Relaxed structures from a DFT study of a free-standing (110) film of 10 cation layers cut from anatase (I41/amd) TiO2; bare

They can include metastable forms, forms that only their symmetry keeps from distorting, and reference structures, such as a clean host or a free molecule. Many lattices were held, and may come from another functional. Learned potentials proposed many of the starting structures, and made any amorphous part.

A film (20 O and 10 Ti atoms), relaxed in r2SCAN+rVV10:
30
Lattice="5.3382 0 0 2.6691 4.7649 0 0 0 26.5" pbc="T T F"
O 5.079 3.003 7.005
O 2.629 1.764 7.259
Ti 5.387 4.742 7.585
O 4.283 0.318 8.407
Ti 4.022 2.368 8.357
O 4.2 4.358 8.854
O 5.33 1.955 9.861
O 2.635 2.781 9.856
Ti 2.685 4.758 10.04
Ti 6.661 2.4 11.146
O 6.596 4.386 11.182
O 1.252 0.433 11.364
O 2.706 2.02 12.523
O 5.361 2.824 12.599
Ti 2.664 0.03 12.664
Ti 3.999 2.412 13.836
O 4.026 0.441 13.901
O 4.04 4.402 13.977
O 2.587 2.815 15.136
O 5.262 2.002 15.318
Ti 5.327 0.017 15.355
Ti 1.352 2.374 16.46
O 1.3 0.397 16.645
O 6.665 4.336 16.639
O 2.866 1.973 17.646
O 5.619 2.699 18.093
Ti 5.357 4.749 18.143
Ti 4.054 2.358 18.914
O 3.965 4.144 19.241
O 3.745 0.618 19.495

A film (20 O and 10 Ti atoms), relaxed in r2SCAN+rVV10:
30
Lattice="5.3382 0 0 2.6691 4.7649 0 0 0 26.5" pbc="T T F"
O 5.083 3 7.006
O 2.63 1.767 7.244
Ti 5.378 4.744 7.579
O 4.266 0.32 8.412
Ti 4.014 2.37 8.352
O 4.18 4.362 8.838
O 5.322 1.957 9.86
O 2.627 2.781 9.853
Ti 2.676 4.759 10.038
Ti 6.653 2.4 11.143
O 6.59 4.385 11.184
O 1.248 0.432 11.357
O 2.696 2.02 12.524
O 5.352 2.823 12.597
Ti 2.657 0.03 12.664
Ti 3.991 2.412 13.835
O 4.017 0.441 13.902
O 4.03 4.402 13.974
O 2.583 2.815 15.141
O 5.256 2.003 15.315
Ti 5.32 0.018 15.356
Ti 1.343 2.376 16.46
O 1.294 0.399 16.645
O 6.658 4.339 16.64
O 2.85 1.979 17.658
O 5.605 2.702 18.09
Ti 5.351 4.752 18.147
Ti 4.046 2.362 18.919
O 3.965 4.149 19.253
O 3.748 0.618 19.494
